Relaxed crystal structures

Cs2Sr(CO3)2 (R-3m), relaxed in HSE06:
{"group": "R-3m", "cell": {"a": 5.738, "c": 21.072}, "sites": [["Cs", "6c", 0, 0, 0.2148], ["Sr", "3a", 0, 0, 0], ["C", "6c", 0, 0, 0.4025], ["O", "18h", 0.1293, 0.8707, 0.5972]]}

Na2Mg(CO3)2 (R-3), relaxed in HSE06:
{"group": "R-3", "cell": {"a": 4.933, "c": 16.475}, "sites": [["Na", "6c", 0, 0, 0.1991], ["Mg", "3a", 0, 0, 0], ["C", "6c", 0, 0, 0.4092], ["O", "18f", 0.0448, 0.4521, 0.2562]]}

La2(CN2)3 (C2/m), relaxed in HSE06:
{"group": "C2/m", "cell": {"a": 15.182, "b": 4.091, "c": 5.349, "beta": 96.96}, "sites": [["La", "4i", 0.1351, 0, 0.5728], ["C", "2a", 0, 0, 0], ["C", "4i", 0.328, 0, 0.9065], ["N", "4i", 0.0092, 0, 0.2299], ["N", "4i", 0.3114, 0, 0.6744], ["N", "4i", 0.3418, 0, 0.1337]]}

KHg(OCN)3 (Pnma), relaxed in HSE06:
{"group": "Pnma", "cell": {"a": 10.653, "b": 4.094, "c": 17.707}, "sites": [["K", "4c", 0.0817, 0.25, 0.1611], ["Hg", "4c", 0.1588, 0.25, 0.5358], ["C", "4c", 0.125, 0.25, 0.371], ["C", "4c", 0.1211, 0.25, 0.9667], ["C", "4c", 0.1286, 0.25, 0.6997], ["O", "4c", 0.0367, 0.25, 0.9223], ["O", "4c", 0.0571, 0.25, 0.7505], ["O", "4c", 0.1704, 0.25, 0.3102], ["N", "4c", 0.0726, 0.25, 0.4308], ["N", "4c", 0.2055, 0.25, 0.6503], ["N", "4c", 0.2042, 0.25, 0.0116]]}

RbCd(SCN)3 (P21/c), relaxed in HSE06:
{"group": "P2_1/c", "cell": {"a": 5.789, "b": 13.721, "c": 13.863, "beta": 111.65}, "sites": [["Rb", "4e", 0.1078, 0.2125, 0.2124], ["Cd", "2a", 0, 0, 0], ["Cd", "2d", 0.5, 0, 0.5], ["C", "4e", 0.0657, 0.5964, 0.0875], ["C", "4e", 0.3416, 0.554, 0.743], ["C", "4e", 0.4861, 0.6264, 0.4907], ["N", "4e", 0.1118, 0.0617, 0.4057], ["N", "4e", 0.2509, 0.501, 0.6736], ["N", "4e", 0.2812, 0.5988, 0.462], ["S", "4e", 0.2294, 0.1683, 0.9703], ["S", "4e", 0.3101, 0.6492, 0.0787], ["S", "4e", 0.4677, 0.6286, 0.8406]]}

La2(CN2)3 (R-3c), relaxed in HSE06:
{"group": "R-3c", "cell": {"a": 6.994, "c": 30.129}, "sites": [["La", "12c", 0, 0, 0.1605], ["C", "18e", 0.2809, 0, 0.25], ["N", "36f", 0.0158, 0.4258, 0.9541]]}
